Relaxed structures from a DFT study of an adatom of Mo on the Se face on free-standing monolayer MoSSe (Janus 2H)

They can include metastable forms and reference structures, such as a clean host or a free molecule. Learned potentials proposed many of the starting structures, and made any amorphous part.

A slab (Mo37S36Se36, net moment 6 μB), relaxed in HSE06:
109
Lattice="19.289 0 0 -9.6445 16.7047 0 0 0 19" pbc="T T F"
Mo -0.001 0 6.813
Se 0 1.88 8.943
Se -8.016 15.765 8.943
Se 8.017 15.764 8.943
Se 3.23 1.864 8.968
Se 6.436 1.858 8.984
Se 9.645 1.856 8.988
Se 12.853 1.858 8.984
Se 16.06 1.864 8.968
Se 4.827 4.644 8.984
Se 8.039 4.641 8.989
Se 11.251 4.641 8.989
Se 14.462 4.644 8.984
Se -1.611 4.65 8.978
Se 1.612 4.65 8.978
Se -3.215 7.427 8.987
Se 0 7.427 8.986
Se 3.216 7.427 8.987
Se 6.43 7.424 8.988
Se 9.645 7.422 8.989
Se 12.859 7.424 8.988
Se -4.82 10.206 8.987
Se -1.606 10.209 8.988
Se 1.607 10.209 8.988
Se 4.82 10.206 8.987
Se 8.036 10.202 8.984
Se 11.254 10.202 8.984
Se -6.422 12.983 8.978
Se -3.212 12.991 8.986
Se 0 12.991 8.989
Se 3.213 12.991 8.986
Se 6.423 12.983 8.978
Se 9.645 12.976 8.968
Se -4.811 15.775 8.978
Se -1.604 15.776 8.987
Se 1.605 15.776 8.987
Se 4.811 15.775 8.978
Mo 0 0 10.625
Mo 3.221 0.007 10.653
Mo 6.433 0.001 10.666
Mo 9.645 0 10.671
Mo 12.857 0.001 10.666
Mo 16.069 0.007 10.653
Mo 1.617 2.785 10.653
Mo 4.827 2.787 10.664
Mo 8.039 2.784 10.67
Mo 11.251 2.784 10.671
Mo 14.463 2.787 10.664
Mo 17.673 2.785 10.653
Mo -3.216 5.57 10.666
Mo 0 5.566 10.663
Mo 3.217 5.57 10.666
Mo 6.431 5.569 10.67
Mo 9.645 5.568 10.672
Mo 12.859 5.569 10.67
Mo -4.822 8.352 10.671
Mo -1.607 8.352 10.67
Mo 1.608 8.352 10.67
Mo 4.823 8.352 10.671
Mo 8.037 8.351 10.67
Mo 11.253 8.351 10.67
Mo -6.429 11.134 10.666
Mo -3.215 11.136 10.67
Mo 0 11.136 10.672
Mo 3.215 11.136 10.67
Mo 6.43 11.134 10.666
Mo 9.645 11.131 10.664
Mo -4.823 13.921 10.662
Mo -1.607 13.921 10.67
Mo 1.608 13.921 10.67
Mo 4.824 13.921 10.663
Mo 8.041 13.912 10.653
Mo 11.249 13.912 10.653
S 0 1.847 12.151
S 3.215 1.856 12.172
S 6.429 1.856 12.183
S 9.645 1.856 12.187
S 12.86 1.856 12.183
S 16.075 1.856 12.172
S -1.608 4.633 12.176
S 1.609 4.633 12.176
S 4.822 4.639 12.183
S 8.037 4.64 12.187
S 11.252 4.64 12.187
S 14.467 4.639 12.183
S -3.214 7.423 12.185
S 0 7.42 12.183
S 3.215 7.423 12.185
S 6.43 7.424 12.187
S 9.645 7.424 12.187
S 12.86 7.424 12.187
S -4.823 10.209 12.185
S -1.608 10.208 12.187
S 1.608 10.208 12.187
S 4.824 10.209 12.185
S 8.038 10.209 12.183
S 11.252 10.209 12.183
S -6.436 12.995 12.176
S -3.218 12.995 12.183
S 0 12.993 12.187
S 3.219 12.995 12.183
S 6.437 12.995 12.176
S 9.645 12.993 12.172
S -8.044 15.781 12.151
S -4.827 15.781 12.176
S -1.608 15.777 12.185
S 1.609 15.777 12.185
S 4.828 15.781 12.176
S 8.045 15.781 12.151

A slab (Mo37S36Se36, net moment 6 μB), relaxed in HSE06:
109
Lattice="19.289 0 0 -9.6445 16.7047 0 0 0 19" pbc="T T F"
Mo 17.683 0.927 6.748
Se 0.004 1.858 9.012
Se 3.224 1.861 9.044
Se 12.852 1.861 9.044
Se 16.071 1.858 9.012
Se 1.616 4.645 9.044
Se 14.459 4.645 9.044
Se -1.607 4.652 9.03
Se -3.216 7.427 9.046
Se 0.003 7.427 9.046
Se -4.822 10.208 9.049
Se -1.607 10.209 9.047
Se 1.608 10.208 9.049
Se -6.428 12.989 9.046
Se -3.213 12.992 9.047
Se 0 12.992 9.047
Se 3.214 12.989 9.046
Se 6.43 12.983 9.044
Se 9.645 12.983 9.044
Se -8.026 15.771 9.031
Se -4.818 15.777 9.046
Se -1.607 15.777 9.049
Se 1.604 15.777 9.046
Se 4.813 15.771 9.03
Se 8.038 15.773 9.012
Se 6.433 1.858 9.05
Se 9.642 1.858 9.05
Se 4.826 4.642 9.053
Se 8.038 4.642 9.054
Se 11.249 4.642 9.052
Se 3.218 7.426 9.05
Se 6.431 7.424 9.054
Se 9.644 7.424 9.054
Se 12.857 7.426 9.05
Se 4.823 10.206 9.05
Se 8.038 10.204 9.052
Se 11.252 10.206 9.05
Mo -0.001 0.001 10.701
Mo 3.214 0.002 10.723
Mo 6.43 0 10.731
Mo 9.645 0 10.731
Mo 12.861 0.002 10.722
Mo 16.076 0.001 10.701
Mo -1.607 2.783 10.7
Mo 1.615 2.788 10.732
Mo 4.826 2.784 10.733
Mo 8.038 2.784 10.735
Mo 11.249 2.784 10.732
Mo 14.46 2.788 10.731
Mo 0.002 5.566 10.722
Mo 3.217 5.571 10.733
Mo 6.431 5.569 10.737
Mo 9.644 5.569 10.737
Mo 12.858 5.571 10.732
Mo 16.073 5.566 10.722
Mo -4.822 8.352 10.731
Mo -1.607 8.352 10.728
Mo 1.608 8.352 10.731
Mo 4.823 8.352 10.735
Mo 8.038 8.351 10.737
Mo 11.252 8.352 10.735
Mo -6.429 11.136 10.731
Mo -3.214 11.136 10.73
Mo 0.001 11.136 10.73
Mo 3.216 11.136 10.731
Mo 6.429 11.134 10.733
Mo 9.646 11.134 10.733
Mo -4.822 13.921 10.728
Mo -1.607 13.921 10.73
Mo 1.608 13.921 10.728
Mo 4.825 13.92 10.722
Mo 8.038 13.912 10.731
Mo 11.25 13.92 10.723
S -0.005 1.853 12.223
S 3.215 1.855 12.245
S 6.43 1.855 12.25
S 9.645 1.855 12.25
S 12.86 1.855 12.244
S 16.08 1.853 12.222
S -1.607 4.63 12.23
S 1.607 4.64 12.245
S 4.822 4.64 12.25
S 11.253 4.64 12.25
S 14.468 4.64 12.244
S -3.213 7.42 12.242
S -0.001 7.42 12.243
S 3.214 7.425 12.25
S 12.861 7.425 12.25
S -4.821 10.209 12.247
S -1.607 10.207 12.245
S 1.607 10.209 12.247
S 4.821 10.209 12.25
S 8.038 10.209 12.25
S 11.254 10.209 12.25
S -6.432 12.996 12.243
S -3.215 12.993 12.246
S 0.002 12.993 12.245
S 3.219 12.996 12.243
S 6.43 12.993 12.245
S 9.646 12.993 12.245
S -8.045 15.782 12.23
S -4.826 15.778 12.243
S -1.607 15.776 12.247
S 1.612 15.778 12.243
S 4.832 15.782 12.23
S 8.037 15.783 12.223
S 8.038 4.639 12.252
S 6.43 7.425 12.252
S 9.646 7.425 12.252

A slab (Mo37S36Se36, net moment 4 μB), relaxed in HSE06:
109
Lattice="19.289 0 0 -9.6445 16.7047 0 0 0 19" pbc="T T F"
Mo 0.001 -0.001 6.971
Se 0 1.936 8.783
Se 3.243 1.872 8.796
Se 6.446 1.858 8.822
Se 9.644 1.856 8.828
Se 12.843 1.858 8.822
Se 16.046 1.872 8.796
Se 8.04 4.642 8.828
Se 11.248 4.642 8.828
Se -1.62 4.668 8.813
Se 1.62 4.668 8.813
Se 4.832 4.653 8.822
Se 14.457 4.653 8.822
Se -3.216 7.434 8.826
Se 0 7.435 8.826
Se 3.216 7.434 8.826
Se 6.43 7.424 8.828
Se 9.644 7.42 8.827
Se 12.859 7.424 8.828
Se -4.814 10.202 8.826
Se -1.605 10.21 8.829
Se 1.605 10.21 8.829
Se 4.814 10.202 8.826
Se 8.03 10.193 8.822
Se 11.258 10.193 8.822
Se -6.412 12.968 8.814
Se -3.206 12.987 8.826
Se 0 12.99 8.829
Se 3.206 12.987 8.826
Se 6.412 12.968 8.814
Se 9.644 12.959 8.796
Se -7.969 15.737 8.783
Se 7.968 15.737 8.783
Se -4.793 15.773 8.814
Se -1.598 15.773 8.826
Se 1.598 15.773 8.826
Se 4.792 15.773 8.814
Mo 0 0.002 10.439
Mo 3.249 0.025 10.481
Mo 9.644 0 10.512
Mo 16.04 0.024 10.481
Mo 1.646 2.802 10.481
Mo 4.83 2.789 10.495
Mo 8.042 2.787 10.509
Mo 11.247 2.786 10.509
Mo 14.458 2.789 10.495
Mo 17.643 2.802 10.481
Mo -3.219 5.579 10.504
Mo 0 5.573 10.499
Mo 3.219 5.579 10.504
Mo 6.434 5.571 10.509
Mo 9.644 5.568 10.512
Mo 12.855 5.571 10.509
Mo 8.037 8.347 10.509
Mo 11.252 8.347 10.509
Mo -4.822 8.352 10.512
Mo -1.608 8.355 10.511
Mo 1.608 8.355 10.511
Mo 4.822 8.352 10.512
Mo -6.422 11.127 10.504
Mo -3.212 11.135 10.511
Mo 0 11.136 10.514
Mo 3.212 11.135 10.511
Mo 6.422 11.127 10.504
Mo 9.644 11.126 10.496
Mo -4.819 13.918 10.499
Mo -1.605 13.919 10.511
Mo 1.605 13.919 10.511
Mo 4.819 13.918 10.499
Mo 8.041 13.877 10.481
Mo 11.248 13.877 10.481
Mo -3.204 16.703 10.504
Mo 3.204 16.703 10.504
S 0 1.852 11.956
S 3.223 1.861 12.006
S 6.431 1.857 12.018
S 9.644 1.857 12.027
S 12.858 1.857 12.018
S 16.066 1.861 12.006
S -1.613 4.639 12.011
S 1.613 4.639 12.011
S 4.824 4.641 12.018
S 8.038 4.64 12.027
S 11.251 4.64 12.027
S 14.465 4.641 12.018
S -3.215 7.426 12.027
S 0 7.422 12.023
S 3.215 7.426 12.027
S 6.431 7.423 12.027
S 9.644 7.423 12.027
S 12.858 7.423 12.027
S -4.821 10.207 12.027
S -1.608 10.208 12.029
S 1.607 10.208 12.029
S 4.821 10.207 12.027
S 8.037 10.206 12.018
S 11.252 10.206 12.018
S -6.434 12.988 12.012
S -3.217 12.994 12.023
S 0 12.993 12.029
S 3.217 12.994 12.023
S 6.433 12.988 12.012
S 9.644 12.982 12.006
S -8.042 15.779 11.955
S -4.821 15.782 12.011
S -1.606 15.776 12.027
S 1.606 15.776 12.027
S 4.821 15.782 12.011
S 8.041 15.778 11.955

A slab (Mo37S36Se36, charge -1, net moment 5 μB), relaxed in r2SCAN+rVV10:
109
Lattice="19.4219 0 0 -9.7109 16.8198 0 0 0 19" pbc="T T F"
Mo 17.802 0.934 6.792
Se 0.01 1.874 8.96
Se 3.247 1.873 8.988
Se 6.478 1.871 8.995
Se 9.709 1.871 8.995
Se 12.939 1.874 8.988
Se 16.176 1.874 8.96
Se -1.618 4.682 8.974
Se 1.628 4.678 8.988
Se 4.86 4.675 8.996
Se 8.093 4.674 8.998
Se 11.326 4.675 8.997
Se 14.558 4.678 8.988
Se -3.238 7.478 8.99
Se 0.003 7.478 8.99
Se 3.241 7.478 8.994
Se 6.476 7.475 8.998
Se 9.711 7.475 8.998
Se 12.946 7.478 8.995
Se -4.855 10.279 8.993
Se -1.618 10.28 8.991
Se 1.62 10.279 8.993
Se 4.856 10.276 8.994
Se 8.093 10.275 8.997
Se 11.331 10.276 8.995
Se -6.472 13.08 8.991
Se -3.235 13.082 8.992
Se 0 13.082 8.992
Se 3.236 13.08 8.99
Se 6.474 13.072 8.988
Se 9.713 13.072 8.988
Se -8.083 15.881 8.975
Se -4.852 15.886 8.99
Se -1.618 15.886 8.993
Se 1.616 15.886 8.99
Se 4.847 15.881 8.975
Se 8.093 15.875 8.961
Mo 0.002 0.001 10.657
Mo 3.237 0.003 10.672
Mo 6.475 0.001 10.682
Mo 9.711 0.001 10.683
Mo 12.95 0.003 10.672
Mo 16.184 0.001 10.655
Mo -1.619 2.804 10.653
Mo 1.63 2.809 10.682
Mo 4.859 2.804 10.684
Mo 8.093 2.804 10.685
Mo 11.327 2.804 10.683
Mo 14.557 2.809 10.683
Mo 0.002 5.605 10.674
Mo 3.24 5.61 10.682
Mo 6.476 5.608 10.687
Mo 9.711 5.608 10.688
Mo 12.947 5.61 10.682
Mo 16.184 5.604 10.673
Mo -4.855 8.41 10.683
Mo -1.618 8.409 10.677
Mo 1.62 8.41 10.681
Mo 4.857 8.41 10.686
Mo 8.093 8.409 10.686
Mo 11.33 8.41 10.686
Mo -6.473 11.213 10.681
Mo -3.236 11.213 10.681
Mo 0.001 11.213 10.682
Mo 3.238 11.213 10.68
Mo 6.473 11.21 10.683
Mo 9.713 11.211 10.684
Mo -4.854 14.017 10.68
Mo -1.617 14.017 10.68
Mo 1.62 14.017 10.679
Mo 4.859 14.016 10.674
Mo 8.093 14.004 10.681
Mo 11.327 14.016 10.674
S -0.004 1.869 12.178
S 3.238 1.867 12.2
S 6.476 1.868 12.204
S 9.711 1.869 12.205
S 12.948 1.867 12.2
S 16.19 1.868 12.178
S -1.619 4.663 12.186
S 1.62 4.674 12.2
S 4.855 4.674 12.205
S 8.093 4.671 12.208
S 11.332 4.673 12.205
S 14.567 4.674 12.2
S -3.234 7.471 12.197
S -0.001 7.472 12.197
S 3.236 7.476 12.204
S 6.475 7.476 12.208
S 9.712 7.477 12.208
S 12.949 7.476 12.205
S -4.854 10.28 12.202
S -1.618 10.276 12.2
S 1.62 10.279 12.202
S 4.854 10.281 12.205
S 8.093 10.279 12.205
S 11.333 10.28 12.205
S -6.477 13.084 12.198
S -3.235 13.083 12.2
S 0.001 13.084 12.2
S 3.24 13.084 12.197
S 6.475 13.082 12.2
S 9.712 13.083 12.201
S -8.098 15.89 12.186
S -4.86 15.888 12.198
S -1.618 15.884 12.202
S 1.625 15.887 12.198
S 4.863 15.891 12.186
S 8.092 15.888 12.178

A slab (Mo37S36Se36, charge -1, net moment 7 μB), relaxed in r2SCAN+rVV10:
109
Lattice="19.4219 0 0 -9.7109 16.8198 0 0 0 19" pbc="T T F"
Mo 0.005 0.001 6.894
Se 0.001 1.918 8.844
Se -8.05 15.861 8.845
Se 8.051 15.861 8.843
Se 3.254 1.877 8.874
Se 6.482 1.87 8.892
Se 9.712 1.869 8.896
Se 12.942 1.871 8.892
Se 16.17 1.879 8.874
Se -1.625 4.688 8.884
Se 1.625 4.688 8.884
Se 4.861 4.676 8.892
Se 8.095 4.672 8.896
Se 11.329 4.673 8.896
Se 14.562 4.677 8.892
Se -3.238 7.479 8.894
Se 0 7.479 8.893
Se 3.238 7.479 8.894
Se 6.475 7.474 8.895
Se 9.711 7.473 8.896
Se 12.947 7.475 8.896
Se -4.853 10.276 8.894
Se -1.618 10.279 8.895
Se 1.618 10.279 8.895
Se 4.852 10.275 8.894
Se 8.09 10.271 8.892
Se 11.331 10.272 8.892
Se -6.465 13.069 8.884
Se -3.234 13.081 8.894
Se 0 13.081 8.896
Se 3.234 13.08 8.894
Se 6.464 13.068 8.883
Se 9.71 13.063 8.874
Se -4.839 15.884 8.884
Se -1.614 15.885 8.894
Se 1.616 15.885 8.894
Se 4.84 15.884 8.884
Mo 0 0.002 10.526
Mo 3.247 0.007 10.564
Mo 6.479 0 10.58
Mo 9.712 0 10.586
Mo 12.945 0.001 10.58
Mo 16.176 0.008 10.564
Mo 1.631 2.809 10.564
Mo 4.863 2.806 10.58
Mo 8.095 2.804 10.584
Mo 11.329 2.804 10.584
Mo 14.561 2.807 10.58
Mo 17.793 2.809 10.564
Mo -3.24 5.61 10.58
Mo 0 5.605 10.577
Mo 3.24 5.609 10.579
Mo 6.476 5.606 10.584
Mo 9.711 5.606 10.586
Mo 12.947 5.607 10.584
Mo -4.856 8.41 10.586
Mo -1.619 8.41 10.583
Mo 1.619 8.41 10.583
Mo 4.855 8.409 10.586
Mo 8.093 8.408 10.583
Mo 11.329 8.408 10.584
Mo -6.473 11.21 10.58
Mo -3.237 11.213 10.583
Mo 0 11.213 10.586
Mo 3.237 11.212 10.583
Mo 6.472 11.209 10.58
Mo 9.71 11.206 10.58
Mo -4.857 14.017 10.578
Mo -1.618 14.017 10.583
Mo 1.618 14.017 10.583
Mo 4.857 14.017 10.578
Mo 8.093 14.003 10.563
Mo 11.326 14.004 10.565
S 0.001 1.859 12.059
S 3.237 1.868 12.09
S 6.476 1.868 12.102
S 9.712 1.87 12.105
S 12.948 1.868 12.102
S 16.187 1.869 12.09
S -1.621 4.666 12.095
S 1.621 4.666 12.094
S 4.856 4.673 12.102
S 8.092 4.671 12.105
S 11.331 4.672 12.106
S 14.566 4.673 12.102
S -3.236 7.475 12.104
S 0 7.473 12.101
S 3.236 7.474 12.104
S 6.475 7.474 12.105
S 9.711 7.476 12.105
S 12.947 7.475 12.105
S -4.856 10.281 12.104
S -1.62 10.278 12.105
S 1.62 10.278 12.105
S 4.855 10.28 12.104
S 8.091 10.277 12.102
S 11.33 10.278 12.102
S -6.481 13.083 12.095
S -3.239 13.084 12.101
S 0 13.083 12.105
S 3.24 13.083 12.101
S 6.481 13.083 12.095
S 9.71 13.083 12.09
S -8.103 15.891 12.06
S -4.86 15.891 12.095
S -1.619 15.884 12.105
S 1.621 15.885 12.104
S 4.861 15.891 12.094
S 8.103 15.891 12.058

A slab (Mo37S36Se36, charge -2, net moment 2 μB), relaxed in r2SCAN+rVV10:
109
Lattice="19.4219 0 0 -9.7109 16.8198 0 0 0 19" pbc="T T F"
Mo 0.001 0 7.199
Se 0.001 2.081 8.27
Se -7.908 15.779 8.272
Se 7.91 15.78 8.27
Se 3.256 1.879 8.497
Se 16.167 1.88 8.497
Se 9.712 13.061 8.497
Se 6.488 1.867 8.571
Se 9.712 1.866 8.587
Se 12.935 1.867 8.57
Se -1.638 4.703 8.556
Se 1.639 4.703 8.556
Se 4.861 4.685 8.571
Se 8.095 4.673 8.587
Se 11.329 4.673 8.587
Se 14.562 4.685 8.571
Se -3.236 7.488 8.581
Se 0.001 7.489 8.575
Se 3.237 7.487 8.581
Se 6.473 7.477 8.587
Se 9.712 7.473 8.587
Se 12.951 7.477 8.587
Se -4.844 10.273 8.581
Se -1.614 10.281 8.585
Se 1.616 10.281 8.585
Se 4.845 10.273 8.581
Se 8.085 10.268 8.571
Se 11.339 10.268 8.571
Se -6.456 13.049 8.556
Se 6.458 13.049 8.555
Se -3.225 13.076 8.575
Se 0.001 13.078 8.585
Se 3.226 13.075 8.575
Se -4.818 15.887 8.556
Se -1.607 15.879 8.581
Se 1.609 15.879 8.581
Se 4.82 15.887 8.555
Mo 0.001 0 10.033
Mo 3.26 0.04 10.211
Mo 16.164 0.041 10.21
Mo 1.666 2.802 10.211
Mo 4.856 2.803 10.238
Mo 14.568 2.803 10.238
Mo 17.758 2.802 10.21
Mo 0.001 5.611 10.246
Mo 9.712 11.214 10.238
Mo -4.851 14.014 10.247
Mo 4.852 14.014 10.246
Mo 8.117 13.977 10.21
Mo 11.306 13.977 10.211
Mo 8.094 2.803 10.273
Mo 11.329 2.802 10.273
Mo -3.238 5.619 10.264
Mo 3.24 5.619 10.264
Mo 6.475 5.608 10.273
Mo 9.712 5.606 10.278
Mo 12.949 5.608 10.273
Mo -4.85 8.412 10.277
Mo -1.616 8.414 10.274
Mo 1.617 8.414 10.274
Mo 4.852 8.412 10.277
Mo 8.092 8.409 10.273
Mo 11.331 8.409 10.273
Mo -6.463 11.205 10.265
Mo -3.231 11.213 10.274
Mo 0.001 11.213 10.278
Mo 3.233 11.212 10.274
Mo 6.465 11.206 10.264
Mo -1.615 14.013 10.274
Mo 1.616 14.013 10.274
Mo -3.225 16.815 10.264
Mo 0.001 16.815 10.277
Mo 3.226 16.815 10.264
S 0.001 1.804 11.612
S -8.148 15.918 11.612
S 8.15 15.918 11.611
S 3.231 1.865 11.746
S 16.192 1.865 11.746
S 9.711 13.089 11.747
S 6.462 1.868 11.781
S 9.712 1.867 11.797
S 12.962 1.867 11.781
S -1.61 4.65 11.76
S 1.612 4.65 11.761
S 4.849 4.662 11.781
S 8.09 4.67 11.797
S 11.333 4.67 11.797
S 14.575 4.661 11.781
S -3.231 7.475 11.798
S 0.001 7.465 11.789
S 3.233 7.475 11.798
S 6.473 7.476 11.797
S 9.712 7.479 11.797
S 12.95 7.476 11.797
S -4.852 10.283 11.798
S -1.617 10.279 11.801
S 1.618 10.279 11.801
S 4.854 10.283 11.798
S 8.098 10.29 11.781
S 11.325 10.29 11.781
S -6.488 13.099 11.761
S -3.245 13.087 11.79
S 0.001 13.081 11.801
S 3.247 13.087 11.789
S 6.49 13.099 11.76
S -4.877 15.89 11.761
S -1.62 15.881 11.798
S 1.622 15.881 11.798
S 4.879 15.89 11.76

A slab (Mo37S36Se36, charge -2, net moment 4 μB), relaxed in r2SCAN+rVV10:
109
Lattice="19.4219 0 0 -9.7109 16.8198 0 0 0 19" pbc="T T F"
Mo 0.004 0.003 7.106
Se 7.955 15.805 8.34
Se 0.016 2.015 8.429
Se -7.958 15.826 8.428
Se 3.253 1.877 8.591
Se 16.163 1.879 8.596
Se 1.63 4.716 8.63
Se 9.709 13.057 8.595
Se -4.811 15.872 8.63
Se 6.487 1.869 8.657
Se 9.713 1.867 8.677
Se 12.937 1.868 8.669
Se -1.64 4.683 8.66
Se 4.863 4.683 8.657
Se 8.097 4.674 8.678
Se 11.328 4.673 8.682
Se 14.561 4.682 8.67
Se -3.239 7.482 8.677
Se -0.006 7.487 8.666
Se 3.238 7.49 8.669
Se 6.474 7.477 8.677
Se 9.712 7.473 8.682
Se 12.947 7.474 8.683
Se -4.851 10.273 8.677
Se -1.618 10.278 8.678
Se 1.615 10.282 8.672
Se 4.85 10.278 8.673
Se 8.087 10.269 8.669
Se 11.335 10.268 8.67
Se -6.475 13.057 8.66
Se -3.23 13.071 8.666
Se 0.002 13.077 8.672
Se 3.232 13.079 8.666
Se 6.472 13.061 8.656
Se -1.605 15.878 8.669
Se 1.616 15.88 8.673
Se 4.837 15.893 8.656
Mo 0.009 0.005 10.152
Mo 3.255 0.01 10.28
Mo 16.178 0.051 10.319
Mo 1.637 2.813 10.28
Mo 4.851 2.8 10.33
Mo 14.566 2.803 10.343
Mo 17.753 2.779 10.326
Mo 0.003 5.608 10.337
Mo 3.238 5.613 10.346
Mo 9.711 11.212 10.343
Mo -4.852 14.017 10.337
Mo 4.856 14.017 10.342
Mo 8.134 13.984 10.319
Mo 11.283 13.985 10.326
Mo -3.23 16.817 10.346
Mo 8.093 2.801 10.362
Mo 11.326 2.803 10.369
Mo -3.241 5.615 10.363
Mo 6.473 5.607 10.362
Mo 9.71 5.606 10.373
Mo 12.946 5.607 10.371
Mo -4.853 8.411 10.373
Mo -1.618 8.411 10.367
Mo 1.614 8.414 10.361
Mo 4.853 8.412 10.366
Mo 8.091 8.406 10.369
Mo 11.329 8.408 10.371
Mo -6.468 11.205 10.363
Mo -3.235 11.212 10.367
Mo 0 11.213 10.367
Mo 3.232 11.214 10.364
Mo 6.469 11.208 10.36
Mo -1.617 14.01 10.361
Mo 1.617 14.012 10.364
Mo 0.001 16.816 10.366
Mo 3.231 16.817 10.36
S 0.001 1.814 11.733
S -8.139 15.913 11.733
S 8.149 15.918 11.727
S 3.216 1.856 11.82
S 1.614 4.648 11.845
S -4.878 15.892 11.845
S 6.457 1.866 11.868
S 9.707 1.865 11.888
S 12.956 1.867 11.879
S 16.181 1.866 11.863
S -1.611 4.647 11.856
S 4.845 4.658 11.868
S 8.086 4.668 11.888
S 11.33 4.669 11.894
S 14.571 4.663 11.882
S -3.233 7.475 11.894
S 0.001 7.463 11.879
S 3.232 7.471 11.882
S 6.469 7.473 11.889
S 9.709 7.477 11.894
S 12.949 7.475 11.894
S -4.854 10.282 11.893
S -1.617 10.279 11.891
S 1.618 10.278 11.889
S 4.853 10.283 11.888
S 8.095 10.286 11.879
S 11.325 10.287 11.882
S -6.492 13.1 11.856
S -3.247 13.089 11.879
S 0 13.081 11.889
S 3.247 13.087 11.88
S 6.492 13.101 11.856
S 9.707 13.08 11.863
S -1.625 15.882 11.881
S 1.621 15.88 11.888
S 4.882 15.891 11.856

A slab (Mo37S36Se36, charge -2, net moment 6 μB), relaxed in r2SCAN+rVV10:
109
Lattice="19.4219 0 0 -9.7109 16.8198 0 0 0 19" pbc="T T F"
Mo 0 0.02 7.032
Se -0.003 2.004 8.617
Se -7.997 15.832 8.564
Se 8 15.838 8.554
Se 3.257 1.882 8.689
Se 6.486 1.874 8.735
Se 9.711 1.87 8.746
Se 12.936 1.874 8.734
Se 16.167 1.882 8.686
Se -1.633 4.713 8.72
Se 1.633 4.712 8.72
Se 4.864 4.685 8.74
Se 14.559 4.684 8.739
Se 0.001 7.492 8.745
Se 8.09 10.271 8.75
Se 11.333 10.27 8.749
Se -6.48 13.064 8.741
Se -3.233 13.075 8.741
Se 0 13.08 8.745
Se 3.235 13.075 8.741
Se 6.485 13.067 8.743
Se 9.71 13.051 8.682
Se -4.824 15.877 8.713
Se -1.61 15.883 8.741
Se 1.611 15.882 8.74
Se 4.825 15.879 8.712
Se 8.096 4.677 8.754
Se 11.327 4.678 8.753
Se -3.241 7.49 8.751
Se 3.243 7.49 8.752
Se 6.477 7.479 8.757
Se 9.711 7.476 8.758
Se 12.946 7.478 8.756
Se -4.855 10.279 8.752
Se -1.618 10.283 8.753
Se 1.619 10.283 8.753
Se 4.857 10.28 8.753
Mo 0.001 0.011 10.265
Mo 3.249 0.01 10.372
Mo 6.477 0.001 10.422
Mo 9.712 0.001 10.432
Mo 12.946 0.002 10.42
Mo 16.173 0.013 10.371
Mo 1.641 2.815 10.381
Mo 4.855 2.804 10.412
Mo 8.097 2.803 10.436
Mo 11.326 2.804 10.436
Mo 14.569 2.803 10.411
Mo 17.779 2.816 10.381
Mo -3.241 5.615 10.43
Mo 0 5.612 10.415
Mo 3.242 5.614 10.43
Mo 6.475 5.608 10.442
Mo 9.712 5.607 10.444
Mo 12.948 5.608 10.44
Mo -4.858 8.414 10.444
Mo -1.616 8.414 10.441
Mo 1.617 8.415 10.441
Mo 4.859 8.414 10.444
Mo 8.093 8.409 10.447
Mo 11.331 8.408 10.447
Mo -6.472 11.209 10.44
Mo -3.237 11.216 10.441
Mo 0 11.218 10.44
Mo 3.239 11.217 10.44
Mo 6.474 11.211 10.441
Mo 9.712 11.216 10.426
Mo -4.854 14.022 10.415
Mo -1.62 14.015 10.433
Mo 1.621 14.015 10.433
Mo 4.854 14.024 10.415
Mo 8.149 13.983 10.416
Mo 11.278 13.985 10.411
S -0.001 1.835 11.837
S -8.133 15.91 11.834
S 8.133 15.909 11.835
S 3.226 1.858 11.91
S 6.465 1.869 11.943
S 12.959 1.868 11.942
S 16.195 1.859 11.911
S -1.616 4.66 11.931
S 1.616 4.659 11.931
S 4.851 4.662 11.948
S 14.571 4.662 11.947
S -6.491 13.1 11.934
S 6.49 13.103 11.935
S -4.876 15.895 11.923
S -1.622 15.887 11.95
S 1.624 15.888 11.949
S 4.876 15.896 11.922
S 9.712 1.865 11.956
S 8.092 4.669 11.961
S 11.332 4.67 11.961
S -3.236 7.477 11.96
S 0 7.468 11.953
S 3.237 7.476 11.96
S 6.473 7.475 11.965
S 9.712 7.474 11.968
S 12.951 7.474 11.965
S -4.855 10.284 11.964
S -1.617 10.284 11.961
S 1.618 10.284 11.961
S 4.856 10.285 11.964
S 8.097 10.285 11.959
S 11.327 10.284 11.958
S -3.246 13.093 11.951
S 0 13.087 11.957
S 3.248 13.093 11.95
S 9.715 13.071 11.961
